Relaxed structures: P63mc BeO(0001)B on R-3c Al2O3(01-12)

8 cells of BeO(0001)B on 2 of Al2O3(01-12), with [11-20] along [01-1-1]; the film is strained by +2.0% and −4.9% in the plane and +0.5% along its normal. The learned potential PET-MAD placed the film on the substrate, for up to three pairs of terminations. DFT then relaxed up to 6 Å on each side of the interface, with the rest of the substrate held and the rest of the film rigid, and the same atoms of each slab alone.

The interface (40 Al, 72 Be and 132 O atoms), relaxed in r2SCAN+rVV10:
244
Lattice="0 5.1145 0 -9.4981 0 0 0 0 50.4" pbc="T T F"
O -6.357 1.017 7.275
O -1.608 1.017 7.275
O -5.515 3.575 7.276
O -0.766 3.575 7.276
Al -4.884 0.123 7.683
Al -0.135 0.123 7.683
Al -6.988 2.68 7.684
Al -2.239 2.68 7.684
O -8.568 1.597 8.189
O -3.819 1.597 8.189
O -8.053 4.154 8.189
O -3.304 4.154 8.189
Al -7.141 0.474 8.964
Al -2.392 0.474 8.964
Al -9.48 3.032 8.965
Al -4.731 3.032 8.965
O -6.388 2.291 9.414
O -1.639 2.291 9.414
O -5.484 4.849 9.415
O -0.735 4.849 9.415
O -7.86 0.562 10.691
O -3.111 0.562 10.691
O -8.762 3.118 10.691
O -4.013 3.118 10.691
Al -7.122 2.348 11.076
Al -2.373 2.348 11.076
Al -4.75 4.905 11.077
Al -0.001 4.905 11.077
O -5.669 1.233 11.784
O -0.92 1.233 11.784
O -6.203 3.791 11.784
O -1.454 3.791 11.784
Al -7.124 0.119 12.492
Al -2.375 0.119 12.492
Al -4.749 2.676 12.492
Al 0 2.676 12.492
O -7.851 1.909 12.848
O -3.102 1.909 12.848
O -8.771 4.466 12.848
O -4.022 4.466 12.848
O -6.396 0.206 14.193
O -1.647 0.206 14.193
O -5.476 2.763 14.193
O -0.727 2.763 14.193
Al -7.124 1.996 14.548
Al -2.375 1.996 14.548
Al -4.749 4.553 14.548
Al 0 4.553 14.548
O -8.578 0.881 15.256
O -3.829 0.881 15.256
O -8.044 3.438 15.256
O -3.295 3.438 15.256
Al -4.749 2.323 15.964
Al 0 2.323 15.964
Al -7.124 4.881 15.964
Al -2.375 4.881 15.964
O -6.396 1.556 16.32
O -1.647 1.556 16.32
O -5.476 4.114 16.32
O -0.727 4.114 16.32
O -8.771 2.411 17.665
O -4.022 2.411 17.665
O -7.851 4.968 17.665
O -3.102 4.968 17.665
Al -7.124 1.643 18.02
Al -2.375 1.643 18.02
Al -4.749 4.201 18.02
Al 0 4.201 18.02
O -5.657 0.546 18.673
O -0.93 0.516 18.718
O -6.206 3.099 18.697
O -1.457 3.075 18.723
Al -9.489 1.945 19.422
Al -4.747 1.959 19.425
Al -7.129 4.539 19.413
Al -2.372 4.523 19.441
O -7.852 1.198 19.824
O -8.782 3.754 19.831
O -3.991 3.754 19.811
O -3.136 1.168 19.891
O -6.335 4.678 20.995
O -0.761 1.941 21.073
O -5.431 2.121 21.075
O -1.713 4.545 21.145
Al -4.858 3.823 21.422
Al -6.902 1.192 21.547
Al -0.075 3.839 21.482
Al -2.454 1.131 21.641
O -7.98 2.547 22.302
O -8.482 0.038 22.4
O -3.317 2.513 22.619
O -3.775 4.994 22.62
Al -9.473 1.586 22.669
O -0.665 3.242 23.129
O -1.435 0.675 23.242
O -6.077 0.873 23.235
O -5.707 3.571 23.16
Al -2.278 3.969 23.204
Al -7.466 3.935 23.323
Al -4.856 2.087 23.48
Be -5.086 4.877 23.71
Be -1.218 0.979 24.721
O -7.502 3.638 25.157
O -4.978 2.279 25.305
O -2.676 3.637 25.255
O -5.023 4.873 25.335
O -0.401 2.209 25.445
O -7.499 1.048 25.482
O -2.628 1.044 25.512
O -0.411 4.911 25.493
Be -6.674 2.299 25.825
Be -9.089 3.576 25.805
Be -4.222 3.595 25.872
Be -6.663 4.923 25.885
Be -8.955 1.017 26.037
Be -4.201 1.015 25.952
Be -1.928 2.399 26.011
Be -1.933 4.807 26.077
O -6.598 2.338 27.526
O -8.98 3.584 27.527
O -4.226 3.592 27.535
O -6.603 4.863 27.549
O -8.986 1.032 27.649
O -4.242 1.034 27.579
O -1.878 2.343 27.616
O -1.883 4.858 27.649
Be -7.418 1.044 28.111
Be -5.066 2.322 28.108
Be -0.298 2.323 28.136
Be -7.434 3.594 28.103
Be -5.064 4.865 28.116
Be -0.294 4.857 28.14
Be -2.691 1.046 28.15
Be -2.704 3.594 28.173
O -7.455 1.038 29.771
O -2.705 1.038 29.771
O -5.08 2.317 29.771
O -0.331 2.317 29.771
O -7.455 3.595 29.771
O -2.705 3.595 29.771
O -5.08 4.874 29.771
O -0.331 4.874 29.771
Be -9.008 1.038 30.315
Be -4.259 1.038 30.315
Be -6.634 2.316 30.315
Be -1.885 2.316 30.315
Be -9.008 3.595 30.315
Be -4.259 3.595 30.315
Be -6.634 4.874 30.315
Be -1.885 4.874 30.315
O -8.987 1.037 31.963
O -4.238 1.037 31.963
O -6.612 2.316 31.963
O -1.863 2.316 31.963
O -8.987 3.594 31.963
O -4.238 3.594 31.963
O -6.612 4.873 31.963
O -1.863 4.873 31.963
Be -7.433 1.037 32.508
Be -2.684 1.037 32.508
Be -5.058 2.316 32.508
Be -0.309 2.316 32.508
Be -7.433 3.594 32.508
Be -2.684 3.594 32.508
Be -5.058 4.873 32.508
Be -0.309 4.873 32.508
O -7.455 1.038 34.157
O -2.705 1.038 34.157
O -5.08 2.317 34.157
O -0.331 2.317 34.157
O -7.455 3.595 34.157
O -2.705 3.595 34.157
O -5.08 4.874 34.157
O -0.331 4.874 34.157
Be -9.008 1.038 34.701
Be -4.259 1.038 34.701
Be -6.634 2.316 34.701
Be -1.885 2.316 34.701
Be -9.008 3.595 34.701
Be -4.259 3.595 34.701
Be -6.634 4.874 34.701
Be -1.885 4.874 34.701
O -8.987 1.037 36.35
O -4.238 1.037 36.35
O -6.612 2.316 36.35
O -1.863 2.316 36.35
O -8.987 3.594 36.35
O -4.238 3.594 36.35
O -6.612 4.873 36.35
O -1.863 4.873 36.35
Be -7.433 1.037 36.894
Be -2.684 1.037 36.894
Be -5.058 2.316 36.894
Be -0.309 2.316 36.894
Be -7.433 3.594 36.894
Be -2.684 3.594 36.894
Be -5.058 4.873 36.894
Be -0.309 4.873 36.894
O -7.455 1.038 38.543
O -2.705 1.038 38.543
O -5.08 2.317 38.543
O -0.331 2.317 38.543
O -7.455 3.595 38.543
O -2.705 3.595 38.543
O -5.08 4.874 38.543
O -0.331 4.874 38.543
Be -9.008 1.038 39.088
Be -4.259 1.038 39.088
Be -6.634 2.316 39.088
Be -1.885 2.316 39.088
Be -9.008 3.595 39.088
Be -4.259 3.595 39.088
Be -6.634 4.874 39.088
Be -1.885 4.874 39.088
O -8.979 1.036 40.713
O -4.232 1.035 40.739
O -6.612 2.317 40.729
O -1.863 2.311 40.729
O -8.981 3.592 40.739
O -4.231 3.593 40.713
O -6.612 4.868 40.729
O -1.863 4.875 40.729
Be -2.685 1.036 41.196
Be -7.434 3.593 41.196
Be -7.459 1.035 41.304
Be -5.035 2.347 41.315
Be -0.286 2.281 41.315
Be -2.71 3.593 41.304
Be -5.035 4.839 41.315
Be -0.286 4.904 41.315
O -7.387 1.036 42.907
O -5.103 2.293 42.918
O -0.353 2.335 42.918
O -2.638 3.593 42.907
O -5.102 4.892 42.918
O -0.354 4.851 42.918
O -2.707 1.036 42.958
O -7.456 3.593 42.958
Be -4.291 1.036 43.134
Be -6.601 2.29 43.12
Be -1.851 2.338 43.121
Be -9.04 3.593 43.134
Be -1.851 4.847 43.12
Be -6.6 4.896 43.121

The strained slab of P63mc BeO(0001)B alone (72 Be and 72 O atoms), relaxed in r2SCAN+rVV10:
144
Lattice="0 5.1145 0 -9.4981 0 0 0 0 32" pbc="T T F"
Be -1.102 1.044 6.812
Be -5.851 3.601 6.812
O -2.572 1.044 7.375
O -0.368 2.275 7.389
O -5.117 2.371 7.388
O -7.321 3.601 7.375
O -5.117 4.832 7.388
O -0.368 4.928 7.389
O -7.479 1.044 7.54
O -2.731 3.601 7.54
Be -4.252 1.044 7.786
Be -9.001 3.601 7.786
Be -8.924 1.044 8.043
Be -4.175 3.601 8.043
Be -6.699 2.235 8.06
Be -1.951 2.41 8.06
Be -1.951 4.793 8.06
Be -6.7 4.967 8.06
O -4.233 1.043 9.552
O -8.982 3.601 9.552
O -8.996 1.043 9.662
O -6.613 2.321 9.665
O -1.864 2.323 9.665
O -4.247 3.601 9.663
O -6.613 4.88 9.666
O -1.864 4.878 9.665
Be -7.44 1.043 10.212
Be -2.695 1.043 10.183
Be -5.053 2.311 10.179
Be -0.304 2.333 10.179
Be -7.444 3.6 10.183
Be -2.69 3.6 10.212
Be -5.054 4.89 10.179
Be -0.304 4.868 10.179
O -7.456 1.043 11.829
O -2.707 1.043 11.829
O -5.081 2.321 11.829
O -0.332 2.321 11.829
O -7.456 3.6 11.829
O -2.707 3.6 11.829
O -5.081 4.879 11.829
O -0.332 4.879 11.829
Be -9.01 1.043 12.373
Be -4.261 1.043 12.373
Be -6.635 2.321 12.373
Be -1.886 2.321 12.373
Be -9.01 3.6 12.373
Be -4.261 3.6 12.373
Be -6.635 4.878 12.373
Be -1.886 4.878 12.373
O -8.989 1.042 14.021
O -4.239 1.042 14.021
O -6.614 2.32 14.021
O -1.865 2.32 14.021
O -8.989 3.599 14.021
O -4.239 3.599 14.021
O -6.614 4.878 14.021
O -1.865 4.878 14.021
Be -7.434 1.042 14.566
Be -2.685 1.042 14.566
Be -5.06 2.321 14.566
Be -0.311 2.321 14.566
Be -7.434 3.599 14.566
Be -2.685 3.599 14.566
Be -5.06 4.878 14.566
Be -0.311 4.878 14.566
O -7.456 1.043 16.215
O -2.707 1.043 16.215
O -5.081 2.321 16.215
O -0.332 2.321 16.215
O -7.456 3.6 16.215
O -2.707 3.6 16.215
O -5.081 4.879 16.215
O -0.332 4.879 16.215
Be -9.01 1.043 16.759
Be -4.261 1.043 16.759
Be -6.635 2.321 16.759
Be -1.886 2.321 16.759
Be -9.01 3.6 16.759
Be -4.261 3.6 16.759
Be -6.635 4.878 16.759
Be -1.886 4.878 16.759
O -8.989 1.042 18.407
O -4.239 1.042 18.407
O -6.614 2.32 18.407
O -1.865 2.32 18.407
O -8.989 3.599 18.407
O -4.239 3.599 18.407
O -6.614 4.878 18.407
O -1.865 4.878 18.407
Be -7.434 1.042 18.952
Be -2.685 1.042 18.952
Be -5.06 2.321 18.952
Be -0.311 2.321 18.952
Be -7.434 3.599 18.952
Be -2.685 3.599 18.952
Be -5.06 4.878 18.952
Be -0.311 4.878 18.952
O -7.456 1.043 20.601
O -2.707 1.043 20.601
O -5.081 2.321 20.601
O -0.332 2.321 20.601
O -7.456 3.6 20.601
O -2.707 3.6 20.601
O -5.081 4.879 20.601
O -0.332 4.879 20.601
Be -9.01 1.043 21.145
Be -4.261 1.043 21.145
Be -6.635 2.321 21.145
Be -1.886 2.321 21.145
Be -9.01 3.6 21.145
Be -4.261 3.6 21.145
Be -6.635 4.878 21.145
Be -1.886 4.878 21.145
O -8.981 1.04 22.77
O -4.234 1.04 22.797
O -6.613 2.322 22.787
O -1.864 2.315 22.787
O -8.983 3.597 22.797
O -4.232 3.598 22.77
O -6.613 4.872 22.787
O -1.864 4.88 22.787
Be -2.687 1.041 23.254
Be -7.436 3.598 23.254
Be -7.46 1.04 23.362
Be -0.288 2.286 23.373
Be -5.037 2.352 23.373
Be -2.712 3.598 23.362
Be -5.037 4.843 23.373
Be -0.287 4.909 23.373
O -7.388 1.041 24.965
O -2.708 1.041 25.015
O -5.104 2.298 24.976
O -0.355 2.34 24.976
O -7.457 3.598 25.015
O -2.639 3.598 24.965
O -5.104 4.897 24.976
O -0.355 4.856 24.976
Be -4.293 1.041 25.192
Be -6.602 2.295 25.177
Be -1.852 2.343 25.179
Be -9.042 3.598 25.192
Be -6.601 4.9 25.179
Be -1.853 4.852 25.177

The interface (40 Al, 72 Be and 132 O atoms), relaxed in r2SCAN+rVV10:
244
Lattice="0 5.1145 0 -9.4981 0 0 0 0 50.4" pbc="T T F"
O -6.357 1.017 6.663
O -1.608 1.017 6.663
O -5.515 3.575 6.664
O -0.766 3.575 6.664
Al -4.884 0.123 7.071
Al -0.135 0.123 7.071
Al -6.988 2.68 7.071
Al -2.239 2.68 7.071
O -8.568 1.597 7.577
O -3.819 1.597 7.577
O -8.053 4.154 7.577
O -3.304 4.154 7.577
Al -7.141 0.474 8.352
Al -2.392 0.474 8.352
Al -9.48 3.032 8.353
Al -4.731 3.032 8.353
O -6.388 2.291 8.802
O -1.639 2.291 8.802
O -5.484 4.849 8.803
O -0.735 4.849 8.803
O -7.86 0.562 10.079
O -3.111 0.562 10.079
O -8.762 3.118 10.079
O -4.013 3.118 10.079
Al -7.122 2.348 10.464
Al -2.373 2.348 10.464
Al -4.75 4.905 10.465
Al -0.001 4.905 10.465
O -5.669 1.233 11.172
O -0.92 1.233 11.172
O -6.203 3.791 11.172
O -1.454 3.791 11.172
Al -7.124 0.119 11.88
Al -2.375 0.119 11.88
Al -4.749 2.676 11.88
Al 0 2.676 11.88
O -7.851 1.909 12.236
O -3.102 1.909 12.236
O -8.771 4.466 12.236
O -4.022 4.466 12.236
O -6.396 0.206 13.581
O -1.647 0.206 13.581
O -5.476 2.763 13.581
O -0.727 2.763 13.581
Al -7.124 1.996 13.936
Al -2.375 1.996 13.936
Al -4.749 4.553 13.936
Al 0 4.553 13.936
O -8.578 0.881 14.644
O -3.829 0.881 14.644
O -8.044 3.438 14.644
O -3.295 3.438 14.644
Al -4.749 2.323 15.352
Al 0 2.323 15.352
Al -7.124 4.881 15.352
Al -2.375 4.881 15.352
O -6.396 1.556 15.707
O -1.647 1.556 15.707
O -5.476 4.114 15.707
O -0.727 4.114 15.707
O -8.771 2.411 17.053
O -4.022 2.411 17.053
O -7.851 4.968 17.053
O -3.102 4.968 17.053
Al -7.124 1.643 17.408
Al -2.375 1.643 17.408
Al -4.749 4.201 17.408
Al 0 4.201 17.408
O -5.667 0.527 18.108
O -0.921 0.526 18.106
O -6.201 3.084 18.11
O -1.456 3.087 18.118
Al -4.747 1.974 18.819
Al 0.001 1.963 18.823
Al -7.122 4.52 18.813
Al -2.377 4.531 18.824
O -7.844 1.199 19.182
O -3.108 1.21 19.185
O -8.772 3.76 19.196
O -4.011 3.765 19.21
O -5.433 2.034 20.504
O -0.718 2 20.497
O -6.382 4.588 20.498
O -1.67 4.648 20.525
Al -7.09 1.288 20.858
Al -2.359 1.292 20.861
Al -4.739 3.829 20.93
Al -0.034 3.845 20.896
O -8.033 2.697 21.623
O -8.551 0.147 21.651
O -3.791 0.162 21.71
O -3.267 2.714 21.69
Al -7.084 4.133 22.217
Al -2.321 4.203 22.349
Al -9.45 1.663 22.353
Al -4.72 1.664 22.363
O -6.376 0.835 22.539
O -0.752 3.36 22.5
O -5.548 3.308 22.651
O -1.56 0.793 22.804
Be -6.881 0.987 23.966
Be -2.153 1.636 23.96
O -8.454 1.381 24.19
O -3.796 1.566 24.161
O -3.276 4.115 24.444
O -8.124 3.953 24.493
O -5.875 0.077 24.714
O -1.201 2.586 24.711
Be -4.331 0.22 25.019
Be -9.109 2.672 25.026
Be -4.046 2.841 25.021
Be -8.777 0.133 25.084
Be -2.012 3.713 25.273
Be -6.79 4.159 25.285
O -9.06 0.153 26.622
O -4.305 2.762 26.58
O -4.289 0.193 26.682
O -9.053 2.704 26.685
O -1.963 1.418 26.819
O -6.704 1.456 26.781
O -6.702 3.983 26.788
O -1.93 3.997 26.762
Be -5.871 0.215 27.257
Be -1.149 0.197 27.269
Be -3.452 1.44 27.255
Be -8.199 1.456 27.258
Be -5.895 2.681 27.265
Be -1.124 2.655 27.274
Be -8.269 3.967 27.291
Be -3.506 4.041 27.28
O -5.849 0.163 28.911
O -1.1 0.163 28.911
O -8.224 1.442 28.911
O -3.475 1.442 28.911
O -5.849 2.721 28.911
O -1.1 2.721 28.911
O -8.224 3.999 28.911
O -3.475 3.999 28.911
Be -9.044 0.164 29.456
Be -4.295 0.164 29.456
Be -6.67 1.442 29.456
Be -1.92 1.442 29.456
Be -9.044 2.721 29.456
Be -4.295 2.721 29.456
Be -6.67 4 29.456
Be -1.92 4 29.456
O -9.066 0.165 31.105
O -4.317 0.165 31.105
O -6.691 1.443 31.105
O -1.942 1.443 31.105
O -9.066 2.722 31.105
O -4.317 2.722 31.105
O -6.691 4 31.105
O -1.942 4 31.105
Be -5.871 0.164 31.649
Be -1.121 0.164 31.649
Be -8.245 1.443 31.649
Be -3.496 1.443 31.649
Be -5.871 2.722 31.649
Be -1.121 2.722 31.649
Be -8.245 4 31.649
Be -3.496 4 31.649
O -5.849 0.163 33.298
O -1.1 0.163 33.298
O -8.224 1.442 33.298
O -3.475 1.442 33.298
O -5.849 2.721 33.298
O -1.1 2.721 33.298
O -8.224 3.999 33.298
O -3.475 3.999 33.298
Be -9.044 0.164 33.842
Be -4.295 0.164 33.842
Be -6.67 1.442 33.842
Be -1.92 1.442 33.842
Be -9.044 2.721 33.842
Be -4.295 2.721 33.842
Be -6.67 4 33.842
Be -1.92 4 33.842
O -9.066 0.165 35.491
O -4.317 0.165 35.491
O -6.691 1.443 35.491
O -1.942 1.443 35.491
O -9.066 2.722 35.491
O -4.317 2.722 35.491
O -6.691 4 35.491
O -1.942 4 35.491
Be -5.871 0.164 36.035
Be -1.121 0.164 36.035
Be -8.245 1.443 36.035
Be -3.496 1.443 36.035
Be -5.871 2.722 36.035
Be -1.121 2.722 36.035
Be -8.245 4 36.035
Be -3.496 4 36.035
O -5.849 0.163 37.684
O -1.1 0.163 37.684
O -8.224 1.442 37.684
O -3.475 1.442 37.684
O -5.849 2.721 37.684
O -1.1 2.721 37.684
O -8.224 3.999 37.684
O -3.475 3.999 37.684
Be -9.044 0.164 38.228
Be -4.295 0.164 38.228
Be -6.67 1.442 38.228
Be -1.92 1.442 38.228
Be -9.044 2.721 38.228
Be -4.295 2.721 38.228
Be -6.67 4 38.228
Be -1.92 4 38.228
O -1.938 1.44 39.846
O -6.688 3.997 39.846
O -4.309 0.147 39.881
O -9.057 0.176 39.881
O -6.717 1.44 39.883
O -9.058 2.704 39.881
O -4.308 2.734 39.881
O -1.968 3.998 39.883
Be -1.113 0.146 40.378
Be -5.863 0.178 40.378
Be -3.51 1.44 40.379
Be -5.862 2.703 40.378
Be -1.114 2.735 40.378
Be -8.258 3.997 40.379
Be -8.25 1.441 40.527
Be -3.501 3.998 40.527
O -5.858 0.134 41.983
O -1.109 0.185 41.984
O -3.433 1.438 41.981
O -5.858 2.743 41.984
O -1.109 2.692 41.983
O -8.183 3.995 41.981
Be -1.927 1.439 42.155
Be -6.676 3.996 42.155
O -8.237 1.438 42.482
O -3.488 3.995 42.482
Be -9.116 0.005 42.763
Be -4.367 0.316 42.763
Be -6.351 1.439 42.788
Be -4.367 2.562 42.763
Be -9.117 2.874 42.763
Be -1.602 3.996 42.788
O -5.024 1.438 43.759
O -0.275 3.995 43.759

The strained slab of P63mc BeO(0001)B alone (72 Be and 72 O atoms), relaxed in r2SCAN+rVV10:
144
Lattice="0 5.1145 0 -9.4981 0 0 0 0 33.6" pbc="T T F"
O -5.844 0.162 7.223
O -8.201 1.45 7.216
O -3.45 1.431 7.216
O -1.095 2.72 7.222
O -8.2 3.988 7.216
O -3.451 4.007 7.216
Be -4.288 0.162 7.612
Be -9.037 2.719 7.612
Be -8.753 0.161 7.744
Be -6.793 1.241 7.732
Be -2.043 1.64 7.732
Be -4.003 2.719 7.744
Be -2.044 3.798 7.732
Be -6.792 4.198 7.732
O -9.075 0.162 9.325
O -1.927 1.429 9.332
O -6.676 1.453 9.332
O -4.325 2.719 9.325
O -6.675 3.986 9.332
O -1.927 4.01 9.332
O -4.312 0.162 9.381
O -9.061 2.719 9.382
Be -5.833 0.162 9.89
Be -1.113 0.162 9.894
Be -3.505 1.417 9.895
Be -8.254 1.464 9.895
Be -5.862 2.719 9.894
Be -1.084 2.719 9.89
Be -8.254 3.975 9.895
Be -3.505 4.021 9.895
O -5.844 0.162 11.534
O -1.095 0.162 11.534
O -8.218 1.441 11.534
O -3.469 1.441 11.534
O -5.844 2.719 11.534
O -1.095 2.719 11.534
O -8.218 3.998 11.534
O -3.469 3.998 11.534
Be -9.039 0.162 12.078
Be -4.289 0.162 12.078
Be -6.664 1.441 12.078
Be -1.915 1.441 12.078
Be -9.039 2.72 12.078
Be -4.289 2.72 12.078
Be -6.664 3.998 12.078
Be -1.915 3.998 12.078
O -9.06 0.163 13.728
O -4.311 0.163 13.728
O -6.686 1.442 13.728
O -1.937 1.442 13.728
O -9.06 2.72 13.728
O -4.311 2.72 13.728
O -6.686 3.999 13.728
O -1.937 3.999 13.728
Be -5.865 0.163 14.272
Be -1.116 0.163 14.272
Be -8.239 1.442 14.272
Be -3.491 1.442 14.272
Be -5.865 2.72 14.272
Be -1.116 2.72 14.272
Be -8.239 3.999 14.272
Be -3.491 3.999 14.272
O -5.844 0.162 15.92
O -1.095 0.162 15.92
O -8.218 1.441 15.92
O -3.469 1.441 15.92
O -5.844 2.719 15.92
O -1.095 2.719 15.92
O -8.218 3.998 15.92
O -3.469 3.998 15.92
Be -9.039 0.162 16.465
Be -4.289 0.162 16.465
Be -6.664 1.441 16.465
Be -1.915 1.441 16.465
Be -9.039 2.72 16.465
Be -4.289 2.72 16.465
Be -6.664 3.998 16.465
Be -1.915 3.998 16.465
O -9.06 0.163 18.114
O -4.311 0.163 18.114
O -6.686 1.442 18.114
O -1.937 1.442 18.114
O -9.06 2.72 18.114
O -4.311 2.72 18.114
O -6.686 3.999 18.114
O -1.937 3.999 18.114
Be -5.865 0.163 18.658
Be -1.116 0.163 18.658
Be -8.239 1.442 18.658
Be -3.491 1.442 18.658
Be -5.865 2.72 18.658
Be -1.116 2.72 18.658
Be -8.239 3.999 18.658
Be -3.491 3.999 18.658
O -5.844 0.162 20.306
O -1.095 0.162 20.306
O -8.218 1.441 20.306
O -3.469 1.441 20.306
O -5.844 2.719 20.306
O -1.095 2.719 20.306
O -8.218 3.998 20.306
O -3.469 3.998 20.306
Be -9.039 0.162 20.851
Be -4.289 0.162 20.851
Be -6.664 1.441 20.851
Be -1.915 1.441 20.851
Be -9.039 2.72 20.851
Be -4.289 2.72 20.851
Be -6.664 3.998 20.851
Be -1.915 3.998 20.851
O -4.303 0.145 22.503
O -9.052 0.175 22.504
O -6.712 1.439 22.505
O -1.933 1.439 22.468
O -9.052 2.703 22.503
O -4.302 2.732 22.504
O -6.682 3.996 22.468
O -1.962 3.996 22.505
Be -1.108 0.144 23.001
Be -5.857 0.176 23
Be -3.504 1.439 23.002
Be -5.857 2.702 23.001
Be -1.108 2.733 23
Be -8.253 3.996 23.002
Be -8.245 1.439 23.15
Be -3.496 3.997 23.15
O -5.853 0.133 24.605
O -1.103 0.184 24.607
O -3.428 1.437 24.603
O -5.852 2.741 24.607
O -1.103 2.69 24.605
O -8.177 3.994 24.603
Be -1.921 1.438 24.777
Be -6.67 3.995 24.777
O -8.232 1.437 25.104
O -3.482 3.994 25.104
Be -9.111 0.004 25.386
Be -4.362 0.315 25.386
Be -6.346 1.437 25.41
Be -4.362 2.561 25.386
Be -9.111 2.872 25.386
Be -1.596 3.995 25.41
O -5.019 1.437 26.382
O -0.27 3.994 26.382
